Relaxed structures from a DFT study of interstitial H in amorphous In-Ga-Zn oxide (In:Ga:Zn = 1:3:6)

They can include metastable forms and reference structures, such as a clean host or a free molecule. Learned potentials proposed many of the starting structures, and made any amorphous part.

A periodic cell (Ga21HIn7O84Zn42, charge -1), relaxed in HSE06:
155
Lattice="12.3828 0 0 0 12.3828 0 0 0 12.3828" pbc="T T T"
Zn 0.259 3.839 0.141
O 10.677 3.852 0.247
O 0.253 1.947 0.342
H 3.397 9.005 0.321
O 3.773 2.878 0.526
O 3.056 5.487 0.627
O 0.805 7.571 0.578
O 11.757 9.899 0.701
Zn 10.52 8.435 0.823
Ga 1.201 9.385 0.766
Ga 5.069 1.654 0.854
Ga 7.676 9.732 0.92
Zn 11.257 11.769 0.926
O 10.091 6.611 0.981
O 2.393 0.012 1.134
Ga 4.788 9.054 1.078
O 6.86 2.045 1.208
Zn 8.027 0.36 1.285
O 9.914 0.73 1.284
Zn 7.431 3.902 1.323
Zn 4.757 6.194 1.27
Ga 1.161 1.241 1.723
O 7.39 8.083 1.746
O 0.377 4.934 1.937
Zn 2.441 4.213 2.001
Zn 10.829 4.322 2.117
O 6.132 5.136 2.126
Zn 8.455 6.458 2.079
Ga 0.412 6.755 2.18
O 7.785 11.031 2.212
O 1.821 9.704 2.41
O 12.283 0.106 2.499
O 4.692 7.734 2.481
O 4.713 10.321 2.504
O 4.717 1.187 2.608
O 8.894 4.447 2.571
Zn 3.656 11.887 2.572
O 1.807 2.542 2.918
O 11.466 7.726 3.116
Zn 10.545 0.911 3.204
Zn 3.237 8.739 3.386
Zn 1.005 11.178 3.39
Zn 6.535 1.606 3.456
O 1.693 7.126 3.479
Zn 6.486 7.81 3.519
Zn 6.349 10.766 3.47
O 11.005 2.932 3.602
O 3.563 4.536 3.621
O 8.499 1.576 3.712
Zn 3.68 2.372 3.78
Ga 5.422 4.791 3.751
Ga 9.176 3.256 3.992
O 8.4 7.006 4.019
O 2.529 12.096 4.134
Zn 0.442 3.001 4.374
O 5.722 3.128 4.422
Ga 10.168 7.392 4.367
Zn 0.548 8.406 4.448
Zn 2.267 5.677 4.55
O 6.462 12.357 4.598
O 10.181 12.05 4.676
O 6.549 9.3 4.809
O 0.245 10.225 4.835
O 5.983 6.082 4.948
Zn 8.338 12.344 5.09
O 3.217 9.096 5.279
O 10.384 5.904 5.388
O 10.02 8.955 5.404
Ga 10.964 10.613 5.37
O 8.467 3.832 5.51
Ga 2.196 0.627 5.626
O 0.593 1.496 5.593
O 1.109 4.456 5.623
O 3.771 1.635 5.667
In 8.033 5.833 5.798
Zn 4.974 9.49 5.946
Zn 8.128 9.285 5.972
Zn 5.308 0.333 6.068
Zn 5.077 3.05 6.258
O 2.9 6.329 6.284
O 0.316 7.726 6.333
Zn 4.813 6.324 6.454
In 11.915 5.619 6.731
O 8.407 11.153 6.724
In 2.3 8.229 6.915
O 6.333 1.804 7.143
Zn 8.021 2.925 7.137
O 7.857 7.6 7.063
O 5.238 11.078 7.119
Zn 12.264 2.07 7.236
Ga 2.395 4.654 7.195
Zn 11.075 8.54 7.217
O 11.281 10.512 7.229
O 4.332 4.457 7.319
O 4.909 8.05 7.372
O 2.207 12.33 7.378
O 7.492 4.866 7.711
O 11.409 3.711 7.833
Zn 0.655 11.145 7.78
Zn 10.001 12.032 7.906
O 9.314 1.681 7.953
O 10.623 6.817 8.046
O 1.81 2.994 8.136
Zn 7.033 11.034 8.083
O 1.154 5.637 8.195
Ga 6.5 7.944 8.294
O 2.118 9.763 8.33
O 11.974 0.451 8.411
Zn 3.79 11.23 8.38
Ga 2.518 1.395 8.595
Zn 8.885 5.962 8.66
O 4.201 0.907 8.872
Ga 5.897 1.494 8.932
Zn 5.758 4.634 8.851
Ga 10.156 2.811 9.124
O 7.156 9.398 9.191
In 0.424 4.224 9.5
O 6.014 6.607 9.483
O 9.299 11.28 9.559
O 6.699 12.333 9.584
Zn 11.498 7.239 9.708
O 6.336 3.003 9.788
O 9.405 4.368 9.785
O 11.124 9.051 9.86
O 1.788 0.78 10.196
Ga 12.328 0.853 10.213
O 11.674 2.571 10.222
Zn 2.735 9.275 10.191
In 9.017 9.262 10.188
O 4.288 4.843 10.326
O 4.134 10.757 10.315
O 8.808 7.074 10.393
O 2.804 7.393 10.419
Ga 8.43 0.166 10.496
Ga 4.456 6.662 10.558
O 9.121 1.829 10.794
Zn 7.89 3.402 10.773
O 11.956 5.817 10.79
Zn 11.927 10.283 11.023
O 1.619 4.289 11.215
Ga 5.85 11.363 11.243
O 11.515 12.114 11.347
Zn 7.133 6.626 11.353
O 1.554 10.212 11.486
In 9.925 5.492 11.595
Zn 1.587 6.374 11.636
In 2.857 12.019 11.564
Ga 3.402 4.132 11.702
O 7.564 11.88 11.937
O 4.81 0.319 12.009
O 7.835 4.883 12.047
O 5.412 7.106 12.06
O 9.134 9.433 12.243
Zn 10.558 1.94 12.286
O 6.05 9.836 12.34

A periodic cell (Ga21HIn7O84Zn42, charge +1), relaxed in r2SCAN:
155
Lattice="12.3828 0 0 0 12.3828 0 0 0 12.3828" pbc="T T T"
Zn 0.244 3.83 0.093
O 10.657 3.865 0.222
O 0.27 1.947 0.344
O 3.722 2.884 0.525
O 2.959 5.452 0.594
O 0.727 7.543 0.563
O 11.655 9.899 0.739
Ga 5.097 1.718 0.783
Zn 10.393 8.473 0.817
Ga 7.646 10.188 0.756
O 6.882 2.158 0.936
Ga 1.064 9.352 0.861
Zn 11.247 11.791 0.925
O 9.928 6.674 1.031
Ga 5.325 8.728 1.211
O 2.409 12.357 1.202
O 9.942 0.772 1.28
Zn 7.428 3.944 1.314
Zn 4.637 6.081 1.283
Zn 8.034 0.603 1.439
Ga 1.174 1.24 1.724
Zn 2.416 4.132 1.945
O 0.297 4.844 1.927
O 7.034 8.297 1.893
Zn 8.241 6.466 2.043
Zn 10.772 4.204 2.113
O 6.202 5.3 2.137
Ga 0.245 6.649 2.084
O 4.157 7.719 2.262
O 7.786 11.202 2.262
O 12.297 0.1 2.506
O 1.694 9.592 2.535
O 4.803 10.295 2.477
Zn 3.801 11.953 2.534
O 4.802 1.267 2.575
O 8.862 4.42 2.578
H 2.559 7.189 2.768
O 1.824 2.523 2.944
Zn 10.58 0.889 3.212
O 11.549 7.709 3.152
O 1.744 6.939 3.284
Zn 3.45 9.21 3.414
Zn 1.051 11.251 3.424
O 3.613 4.554 3.523
Zn 6.409 10.777 3.528
Zn 6.478 1.609 3.59
O 8.417 1.55 3.582
O 10.968 2.872 3.63
Zn 3.701 2.411 3.782
Ga 5.462 4.848 3.751
Zn 6.632 7.832 3.792
O 8.436 7.008 3.95
Ga 9.122 3.209 3.98
O 2.67 12.024 4.135
Ga 10.195 7.404 4.348
Zn 0.666 8.525 4.29
Zn 0.417 2.958 4.372
O 5.73 3.196 4.462
Zn 2.283 5.559 4.537
O 10.165 12.082 4.699
O 6.442 12.36 4.685
O 6.007 6.176 4.931
O 6.561 9.375 4.926
O 0.301 10.306 4.897
Zn 8.325 12.319 5.11
O 3.222 9.102 5.287
O 10.332 5.901 5.378
O 10.018 8.979 5.358
Ga 10.982 10.641 5.376
O 8.433 3.781 5.512
Ga 2.235 0.593 5.605
O 0.605 1.429 5.559
O 1.095 4.419 5.593
O 3.777 1.664 5.659
In 8.096 5.813 5.814
Zn 4.953 9.509 6.039
Zn 5.277 0.344 6.148
O 0.318 7.696 6.149
Zn 8.178 9.326 6.083
O 2.91 6.298 6.217
Zn 5.08 3.071 6.3
Zn 4.825 6.319 6.47
In 11.915 5.6 6.68
O 8.415 11.184 6.78
In 2.254 8.185 6.894
O 7.868 7.603 7.067
Zn 11.112 8.512 7.145
O 6.32 1.811 7.177
Zn 12.236 2.045 7.181
Zn 8.004 2.918 7.167
Ga 2.409 4.654 7.205
O 11.255 10.471 7.243
O 5.222 11.087 7.181
O 4.351 4.489 7.356
O 4.89 8.029 7.401
O 2.211 12.31 7.371
O 7.484 4.877 7.721
Zn 0.637 11.128 7.733
O 11.389 3.689 7.799
Zn 9.985 12.038 7.932
O 9.28 1.665 7.966
O 10.655 6.821 8.016
O 1.801 3.002 8.107
Zn 7.015 11.066 8.111
O 1.154 5.668 8.167
Ga 6.501 7.953 8.302
O 2.059 9.725 8.321
O 11.943 0.435 8.363
Zn 3.733 11.235 8.388
Ga 2.509 1.401 8.58
Zn 8.906 5.957 8.658
O 4.196 0.92 8.869
Zn 5.776 4.663 8.893
Ga 5.885 1.52 8.975
Ga 10.116 2.803 9.129
O 7.146 9.42 9.187
In 0.382 4.214 9.451
O 6.022 6.657 9.553
O 9.308 11.299 9.614
Zn 11.52 7.243 9.684
O 6.674 12.338 9.651
O 6.326 3.029 9.831
O 9.389 4.369 9.798
O 11.148 9.044 9.898
O 1.762 0.764 10.168
Ga 12.301 0.83 10.163
O 11.639 2.549 10.223
Zn 2.665 9.285 10.172
In 9.032 9.261 10.152
O 4.053 10.769 10.306
O 4.324 4.895 10.371
O 8.826 7.088 10.364
O 2.797 7.429 10.517
Ga 8.411 0.153 10.572
Ga 4.454 6.715 10.616
O 9.093 1.823 10.823
O 11.954 5.824 10.79
Zn 7.872 3.396 10.851
Zn 11.961 10.27 11.031
O 1.594 4.252 11.147
Ga 5.752 11.392 11.187
Zn 7.133 6.663 11.316
O 11.572 12.09 11.36
In 9.907 5.531 11.605
Zn 1.519 6.356 11.594
O 1.587 10.149 11.621
In 2.796 12.033 11.594
Ga 3.361 4.111 11.654
O 4.762 0.354 11.99
O 7.533 11.866 12.037
O 7.81 4.957 12.05
Zn 10.572 1.95 12.246
O 5.412 7.169 12.163
O 9 9.396 12.237
O 5.965 9.883 12.288

A periodic cell (Ga21HIn7O84Zn42, charge +1), relaxed in HSE06:
155
Lattice="12.3828 0 0 0 12.3828 0 0 0 12.3828" pbc="T T T"
Zn 0.235 3.827 0.078
O 10.651 3.862 0.219
O 0.267 1.948 0.347
O 3.728 2.897 0.522
O 2.968 5.452 0.586
O 0.729 7.541 0.566
O 11.652 9.897 0.742
Ga 5.082 1.715 0.795
Zn 10.372 8.479 0.804
Ga 7.627 10.185 0.754
Ga 1.056 9.346 0.861
Zn 11.261 11.802 0.925
O 6.862 2.145 0.983
O 9.912 6.679 1.009
Ga 5.317 8.742 1.221
O 2.4 12.362 1.194
O 9.941 0.771 1.283
Zn 7.421 3.94 1.304
Zn 4.646 6.098 1.272
Zn 8.038 0.591 1.428
Ga 1.173 1.246 1.725
Zn 2.432 4.134 1.945
O 0.3 4.842 1.912
O 7.019 8.307 1.899
Zn 10.779 4.183 2.109
O 6.198 5.295 2.138
Zn 8.259 6.44 2.057
Ga 0.257 6.64 2.079
O 4.13 7.731 2.234
O 7.778 11.196 2.252
O 12.298 0.109 2.505
O 1.677 9.593 2.533
O 4.791 10.299 2.483
Zn 3.781 11.956 2.543
O 4.786 1.262 2.579
O 8.864 4.409 2.571
H 2.562 7.185 2.759
O 1.823 2.525 2.942
O 11.544 7.673 3.15
Zn 10.573 0.891 3.215
O 1.751 6.935 3.275
Zn 3.435 9.209 3.406
Zn 1.038 11.253 3.43
O 3.613 4.563 3.529
Zn 6.404 10.774 3.522
Zn 6.475 1.61 3.589
O 8.42 1.556 3.603
O 10.965 2.877 3.638
Ga 5.462 4.847 3.749
Zn 3.701 2.414 3.785
Zn 6.649 7.829 3.795
Ga 9.121 3.213 3.98
O 8.446 6.994 3.954
O 2.652 12.027 4.145
Zn 0.641 8.522 4.266
Zn 0.424 2.96 4.376
Ga 10.201 7.39 4.358
O 5.718 3.196 4.455
Zn 2.293 5.575 4.551
O 10.163 12.068 4.692
O 6.445 12.359 4.677
O 6.009 6.168 4.929
O 6.569 9.374 4.921
O 0.285 10.295 4.888
Zn 8.327 12.327 5.115
O 3.243 9.098 5.286
O 10.335 5.904 5.402
O 10.024 8.972 5.35
Ga 10.976 10.636 5.377
O 8.427 3.795 5.502
Ga 2.236 0.601 5.613
O 0.617 1.445 5.572
O 1.1 4.431 5.601
O 3.78 1.657 5.656
In 8.095 5.813 5.818
Zn 5.292 0.342 6.146
O 0.324 7.691 6.135
Zn 8.184 9.323 6.076
Zn 4.97 9.503 6.051
O 2.903 6.316 6.236
Zn 5.072 3.064 6.298
Zn 4.818 6.327 6.463
In 11.919 5.599 6.688
O 8.416 11.181 6.78
In 2.242 8.205 6.863
O 7.882 7.595 7.058
Zn 11.12 8.504 7.121
O 6.322 1.816 7.178
Zn 12.246 2.044 7.199
Zn 8.009 2.927 7.162
Ga 2.402 4.66 7.21
O 11.259 10.469 7.237
O 5.229 11.09 7.186
O 4.34 4.491 7.343
O 4.925 8.025 7.398
O 2.212 12.32 7.378
O 7.496 4.886 7.717
Zn 0.639 11.13 7.736
O 11.402 3.697 7.807
Zn 9.986 12.031 7.942
O 9.295 1.681 7.961
O 10.67 6.823 8.013
O 1.805 3.004 8.12
Zn 7.023 11.058 8.124
O 1.146 5.66 8.169
Ga 6.524 7.936 8.299
O 2.053 9.712 8.308
O 11.95 0.432 8.376
Zn 3.745 11.257 8.393
Ga 2.506 1.404 8.592
Zn 8.921 5.954 8.661
O 4.194 0.937 8.867
Zn 5.768 4.664 8.887
Ga 5.885 1.521 8.971
Ga 10.133 2.807 9.123
O 7.172 9.4 9.177
In 0.384 4.223 9.455
O 6.028 6.652 9.55
O 9.286 11.297 9.614
Zn 11.5 7.242 9.691
O 6.664 12.342 9.657
O 6.33 3.029 9.815
O 9.402 4.364 9.798
O 11.132 9.042 9.93
O 1.766 0.757 10.178
Ga 12.308 0.835 10.171
O 11.65 2.551 10.215
Zn 2.663 9.288 10.164
In 9.031 9.26 10.16
O 4.043 10.782 10.311
O 4.327 4.898 10.377
O 8.841 7.083 10.366
O 2.816 7.435 10.519
Ga 8.4 0.151 10.572
Ga 4.465 6.714 10.619
O 9.091 1.813 10.822
Zn 7.882 3.398 10.821
O 11.947 5.819 10.791
Zn 11.96 10.27 11.049
O 1.595 4.258 11.143
Ga 5.741 11.406 11.198
Zn 7.14 6.649 11.308
O 11.572 12.095 11.357
In 9.907 5.522 11.607
Zn 1.536 6.363 11.595
O 1.588 10.145 11.629
In 2.791 12.028 11.599
Ga 3.357 4.116 11.651
O 4.747 0.36 11.994
O 7.817 4.942 12.042
O 7.519 11.865 12.031
Zn 10.565 1.947 12.245
O 5.423 7.174 12.155
O 8.976 9.398 12.232
O 5.945 9.895 12.295

A periodic cell (Ga21HIn7O84Zn42, charge +1), relaxed in r2SCAN:
155
Lattice="12.3828 0 0 0 12.3828 0 0 0 12.3828" pbc="T T T"
Zn 0.274 3.907 0.171
O 10.692 3.911 0.271
O 0.283 2.024 0.389
O 3.814 2.928 0.623
O 3.043 5.479 0.634
O 0.801 7.584 0.593
Ga 5.086 1.627 0.807
Ga 1.127 9.405 0.783
O 11.714 9.927 0.752
Ga 7.71 10.118 0.764
Zn 10.452 8.482 0.879
Zn 11.267 11.816 0.935
O 9.917 6.692 1.004
O 2.446 0.071 1.099
O 6.858 2.108 1.111
Zn 4.81 5.991 1.196
Ga 5.43 8.701 1.224
O 9.958 0.802 1.292
Zn 7.514 3.889 1.305
Zn 8.056 0.544 1.405
Ga 1.213 1.279 1.726
O 7.201 8.32 1.764
Zn 2.466 4.19 2.016
O 0.376 4.94 2.001
Zn 8.274 6.489 2.045
Zn 10.834 4.304 2.164
O 6.275 5.194 2.162
Ga 0.389 6.768 2.188
O 2.004 9.829 2.291
O 7.794 11.176 2.254
Zn 3.674 11.611 2.369
O 12.335 0.139 2.5
O 4.825 0.92 2.501
O 4.645 7.504 2.537
O 4.809 10.088 2.465
O 8.918 4.441 2.577
O 1.914 2.577 2.972
H 3.705 6.111 3.143
O 11.443 7.751 3.105
Zn 10.605 0.924 3.213
Zn 3.305 8.759 3.352
Zn 1.059 11.201 3.351
Zn 6.464 1.568 3.489
O 3.611 5.179 3.474
O 1.677 7.223 3.464
Zn 6.37 10.761 3.486
O 8.415 1.569 3.633
Zn 3.614 1.803 3.741
O 10.986 2.91 3.662
Zn 6.461 7.765 3.694
Ga 5.508 4.783 3.769
Ga 9.129 3.232 3.985
O 8.349 7.019 3.962
O 2.6 12.222 4.014
O 5.354 3.063 4.288
Ga 10.119 7.401 4.327
Zn 0.443 2.966 4.394
Zn 0.507 8.451 4.461
Zn 2.005 5.795 4.646
O 10.175 12.089 4.671
O 6.438 12.339 4.652
O 0.27 10.287 4.8
O 6.544 9.317 4.857
O 6.004 6.057 4.999
Zn 8.325 12.336 5.063
O 3.204 9.12 5.255
Ga 10.963 10.636 5.348
O 8.234 3.795 5.428
O 10.301 5.905 5.384
O 10.008 8.97 5.366
Ga 2.151 0.513 5.649
O 0.573 1.434 5.58
O 1.071 4.434 5.623
O 3.74 1.513 5.75
In 8.06 5.838 5.832
Zn 8.138 9.32 6.014
Zn 4.952 9.485 5.967
Zn 5.313 0.287 6.15
Zn 4.959 2.999 6.242
O 2.877 6.312 6.3
O 0.287 7.702 6.296
Zn 4.796 6.287 6.486
In 11.852 5.6 6.748
O 8.408 11.183 6.738
In 2.286 8.228 6.909
O 6.285 1.829 7.143
Zn 7.971 2.931 7.138
O 7.851 7.624 7.072
Zn 12.206 2.051 7.2
Ga 2.378 4.65 7.234
Zn 11.046 8.533 7.207
O 11.249 10.488 7.208
O 5.236 11.029 7.169
O 4.321 4.439 7.344
O 4.875 8.023 7.383
O 2.16 12.261 7.4
O 7.492 4.876 7.743
O 11.367 3.69 7.824
Zn 0.595 11.105 7.811
Zn 9.957 12.053 7.894
O 9.257 1.694 7.95
O 1.778 2.988 8.111
O 10.609 6.824 8.059
Zn 7.036 11.047 8.097
O 1.115 5.637 8.212
Ga 6.482 7.971 8.298
O 2.057 9.737 8.338
O 11.907 0.438 8.375
Zn 3.75 11.206 8.372
Ga 2.508 1.391 8.553
Zn 8.88 5.968 8.683
O 4.186 0.882 8.852
Ga 5.875 1.502 8.948
Zn 5.76 4.645 8.874
Ga 10.096 2.809 9.139
O 7.144 9.421 9.202
In 0.386 4.196 9.51
O 6.014 6.657 9.545
O 9.316 11.309 9.585
O 6.696 12.337 9.619
Zn 11.539 7.248 9.703
O 6.314 3.011 9.808
O 9.395 4.385 9.818
O 11.164 9.062 9.836
O 1.747 0.806 10.152
Ga 12.287 0.84 10.164
O 11.62 2.556 10.246
Zn 2.685 9.276 10.166
In 9.041 9.271 10.153
O 4.086 10.741 10.29
O 4.347 4.88 10.405
O 8.82 7.104 10.383
O 2.803 7.423 10.521
Ga 8.427 0.163 10.556
Ga 4.454 6.706 10.603
O 9.09 1.844 10.826
Zn 7.858 3.42 10.806
O 11.97 5.838 10.819
Zn 11.915 10.29 11.024
O 1.626 4.278 11.203
Ga 5.795 11.376 11.172
Zn 7.142 6.669 11.311
O 11.557 12.117 11.372
O 1.568 10.194 11.522
In 2.824 12.048 11.51
In 9.91 5.541 11.619
Zn 1.537 6.367 11.627
Ga 3.394 4.105 11.712
O 4.793 0.39 11.877
O 7.795 4.942 12.046
O 7.562 11.867 12.02
O 5.413 7.197 12.156
O 9.138 9.483 12.222
Zn 10.59 2.001 12.27
O 6.017 9.874 12.268

A periodic cell (Ga21HIn7O84Zn42, charge +1), relaxed in HSE06:
155
Lattice="12.3828 0 0 0 12.3828 0 0 0 12.3828" pbc="T T T"
Zn 0.264 3.903 0.153
O 10.686 3.906 0.268
O 0.282 2.024 0.39
O 3.814 2.932 0.613
O 3.05 5.476 0.626
O 0.806 7.582 0.6
Ga 5.073 1.628 0.816
Ga 1.122 9.4 0.786
O 11.711 9.923 0.756
Ga 7.696 10.118 0.761
Zn 10.432 8.488 0.865
Zn 11.279 11.825 0.934
O 9.899 6.697 0.98
O 2.436 0.071 1.094
O 6.841 2.102 1.146
Zn 4.814 6.006 1.192
Ga 5.431 8.707 1.23
O 9.956 0.8 1.295
Zn 7.508 3.888 1.305
Zn 8.057 0.537 1.39
Ga 1.212 1.283 1.723
O 7.195 8.328 1.768
Zn 2.47 4.194 2.014
O 0.381 4.936 1.986
Zn 8.285 6.476 2.052
Zn 10.84 4.277 2.16
O 6.272 5.195 2.163
Ga 0.393 6.757 2.185
O 7.785 11.174 2.243
O 1.994 9.832 2.289
Zn 3.662 11.617 2.376
O 12.336 0.147 2.497
O 4.811 0.92 2.502
O 4.641 7.51 2.531
O 4.8 10.091 2.457
O 8.922 4.43 2.575
O 1.912 2.576 2.967
H 3.712 6.119 3.134
O 11.433 7.713 3.105
Zn 10.597 0.925 3.216
Zn 3.301 8.769 3.348
Zn 1.054 11.206 3.355
Zn 6.462 1.575 3.488
O 3.614 5.192 3.467
O 1.668 7.218 3.463
Zn 6.366 10.761 3.479
O 8.418 1.579 3.653
Zn 3.609 1.801 3.743
O 10.987 2.913 3.67
Zn 6.469 7.767 3.69
Ga 5.507 4.79 3.765
Ga 9.131 3.237 3.99
O 8.353 7.007 3.964
O 2.588 12.223 4.027
O 5.354 3.075 4.286
Ga 10.117 7.386 4.335
Zn 0.45 2.97 4.4
Zn 0.48 8.439 4.443
O 6.439 12.341 4.642
Zn 2.028 5.81 4.66
O 10.172 12.077 4.666
O 6.544 9.319 4.85
O 0.251 10.273 4.78
O 6.005 6.051 5
Zn 8.325 12.344 5.067
O 3.217 9.111 5.258
Ga 10.958 10.631 5.344
O 8.253 3.808 5.433
O 10.302 5.91 5.406
O 10.011 8.963 5.357
O 0.586 1.45 5.595
O 1.076 4.449 5.629
Ga 2.156 0.526 5.657
O 3.747 1.509 5.744
In 8.055 5.837 5.834
Zn 8.138 9.316 6.003
Zn 4.964 9.478 5.983
Zn 5.326 0.287 6.146
Zn 4.957 2.996 6.24
O 2.873 6.328 6.324
O 0.291 7.696 6.284
Zn 4.791 6.292 6.484
O 8.406 11.178 6.736
In 11.855 5.598 6.754
In 2.27 8.243 6.885
O 6.286 1.832 7.144
Zn 7.976 2.938 7.138
O 7.861 7.617 7.061
Zn 12.214 2.049 7.219
Ga 2.371 4.654 7.238
Zn 11.048 8.524 7.18
O 11.255 10.485 7.198
O 5.241 11.034 7.173
O 4.308 4.44 7.334
O 4.908 8.018 7.383
O 2.163 12.27 7.404
O 7.497 4.886 7.74
O 11.378 3.697 7.83
Zn 0.599 11.109 7.809
O 9.272 1.706 7.949
Zn 9.959 12.042 7.9
O 1.782 2.989 8.125
O 10.621 6.824 8.054
Zn 7.043 11.039 8.11
O 1.107 5.629 8.212
Ga 6.504 7.954 8.296
O 2.055 9.725 8.324
O 11.915 0.434 8.388
Zn 3.761 11.226 8.378
Ga 2.503 1.392 8.566
Zn 8.894 5.962 8.685
O 4.184 0.898 8.849
Ga 5.873 1.502 8.943
Zn 5.752 4.643 8.871
Ga 10.11 2.811 9.137
O 7.168 9.402 9.193
In 0.385 4.206 9.512
O 6.018 6.654 9.546
O 9.294 11.305 9.583
O 6.686 12.34 9.623
Zn 11.516 7.246 9.708
O 6.317 3.01 9.794
O 9.404 4.378 9.819
O 11.148 9.061 9.867
O 1.75 0.794 10.16
Ga 12.293 0.843 10.172
O 11.633 2.558 10.236
Zn 2.68 9.281 10.158
In 9.04 9.269 10.16
O 4.077 10.755 10.296
O 4.351 4.885 10.415
O 8.832 7.098 10.383
O 2.821 7.431 10.527
Ga 8.418 0.162 10.552
Ga 4.464 6.707 10.609
O 9.091 1.834 10.823
Zn 7.865 3.415 10.786
O 11.962 5.834 10.82
Zn 11.915 10.289 11.044
O 1.625 4.284 11.197
Ga 5.786 11.389 11.184
Zn 7.149 6.652 11.303
O 11.556 12.121 11.369
O 1.57 10.19 11.53
In 2.82 12.043 11.518
In 9.908 5.529 11.62
Zn 1.552 6.374 11.628
Ga 3.39 4.108 11.708
O 4.779 0.39 11.889
O 7.8 4.926 12.04
O 7.55 11.871 12.013
O 5.424 7.202 12.153
O 9.117 9.488 12.218
Zn 10.585 1.995 12.271
O 6.006 9.882 12.271

A periodic cell (Ga21HIn7O84Zn42, charge +1), relaxed in r2SCAN:
155
Lattice="12.3828 0 0 0 12.3828 0 0 0 12.3828" pbc="T T T"
Zn 0.276 3.873 0.174
O 10.698 3.893 0.264
O 0.305 1.991 0.375
O 3.74 3.02 0.61
O 1.053 7.439 0.579
Ga 1.164 9.319 0.75
O 11.743 9.808 0.674
Ga 5.058 1.728 0.811
O 3.111 5.529 0.804
H 2.538 6.327 0.775
Ga 7.716 10.161 0.768
Zn 10.403 8.458 0.875
Zn 11.257 11.716 0.908
O 6.858 2.154 0.979
O 9.871 6.675 0.983
O 2.469 0.045 1.152
O 9.969 0.74 1.262
Ga 5.437 8.815 1.272
Zn 8.047 0.597 1.415
Zn 7.516 3.898 1.351
Zn 4.9 6.093 1.354
Ga 1.178 1.209 1.745
O 7.219 8.38 1.761
O 0.399 4.899 1.972
Zn 2.427 4.091 2.084
Zn 8.248 6.492 2.059
Zn 10.845 4.269 2.164
O 6.311 5.205 2.243
Ga 0.41 6.725 2.191
O 1.953 9.703 2.299
O 7.789 11.22 2.259
O 12.316 0.024 2.468
O 4.8 10.213 2.47
Zn 3.761 11.819 2.52
O 4.775 1.194 2.569
O 8.937 4.431 2.592
O 4.701 7.611 2.569
O 1.816 2.471 2.999
O 11.45 7.74 3.028
Zn 10.618 0.881 3.181
Zn 1.105 11.131 3.343
Zn 3.299 8.757 3.361
Zn 6.481 1.576 3.548
O 1.688 7.124 3.477
Zn 6.394 10.755 3.505
O 8.427 1.564 3.573
O 11.004 2.864 3.627
O 3.6 4.542 3.614
Zn 6.456 7.772 3.73
Zn 3.699 2.305 3.814
Ga 5.451 4.786 3.821
Ga 9.157 3.206 3.987
O 8.35 7.029 3.959
O 2.615 12.071 4.098
Ga 10.136 7.407 4.284
Zn 0.43 2.975 4.421
Zn 0.551 8.384 4.448
O 5.698 3.113 4.483
Zn 2.278 5.667 4.539
O 10.173 12.087 4.667
O 6.443 12.34 4.665
O 0.247 10.211 4.755
O 6.546 9.331 4.879
O 5.995 6.09 5.013
Zn 8.329 12.307 5.061
O 10.348 5.906 5.307
O 9.999 8.967 5.334
O 3.211 9.097 5.255
Ga 10.971 10.624 5.312
O 8.46 3.789 5.517
Ga 2.191 0.576 5.6
O 0.57 1.431 5.59
O 1.092 4.453 5.617
O 3.751 1.626 5.702
In 8.078 5.819 5.807
Zn 8.144 9.306 6.028
Zn 4.939 9.511 5.973
Zn 5.285 0.338 6.129
Zn 5.036 3.053 6.326
O 2.894 6.308 6.277
O 0.285 7.704 6.31
Zn 4.808 6.307 6.517
In 11.878 5.605 6.694
O 8.408 11.171 6.745
In 2.285 8.217 6.899
Zn 7.992 2.906 7.147
O 7.83 7.604 7.064
O 6.313 1.809 7.182
Zn 12.163 2.03 7.19
Ga 2.37 4.665 7.213
Zn 11.045 8.54 7.163
O 11.259 10.501 7.176
O 5.227 11.072 7.151
O 4.316 4.468 7.394
O 4.858 8.05 7.407
O 2.182 12.306 7.369
O 7.441 4.86 7.72
O 11.354 3.683 7.824
Zn 0.618 11.131 7.753
O 10.527 6.799 7.947
Zn 9.967 12.032 7.89
O 9.27 1.667 7.977
O 1.787 3.013 8.144
Zn 7.015 11.078 8.087
O 1.119 5.649 8.225
Ga 6.476 7.983 8.294
O 2.07 9.764 8.303
O 11.924 0.429 8.382
Zn 3.75 11.253 8.361
Ga 2.494 1.398 8.556
Zn 8.823 5.942 8.659
O 4.181 0.914 8.84
Zn 5.752 4.665 8.893
Ga 5.868 1.52 8.976
Ga 10.079 2.799 9.167
O 7.133 9.441 9.183
In 0.373 4.163 9.464
O 6.014 6.683 9.567
Zn 11.29 7.242 9.629
O 9.307 11.331 9.59
O 6.684 12.353 9.638
O 9.345 4.373 9.818
O 11.114 9.077 9.788
O 6.265 3.033 9.852
Zn 2.714 9.332 10.12
O 1.757 0.814 10.172
Ga 12.295 0.823 10.171
In 9.005 9.308 10.158
O 11.627 2.547 10.256
O 4.085 10.798 10.296
O 4.32 4.936 10.434
O 8.824 7.111 10.367
O 2.798 7.466 10.478
Ga 8.421 0.18 10.56
Ga 4.457 6.758 10.626
O 11.861 5.854 10.718
O 9.092 1.856 10.838
Zn 7.814 3.392 10.863
Zn 11.94 10.25 10.983
O 1.581 4.442 11.229
Zn 1.267 6.515 11.199
Ga 5.784 11.437 11.202
Zn 7.133 6.691 11.33
O 11.586 12.074 11.366
O 1.582 10.165 11.512
In 9.853 5.499 11.625
In 2.811 12.05 11.557
Ga 3.335 4.159 11.68
O 4.77 0.443 11.923
O 7.557 11.897 12.03
O 7.757 4.953 12.066
O 5.39 7.211 12.191
O 9.142 9.524 12.224
Zn 10.608 1.969 12.284
O 6.016 9.907 12.258
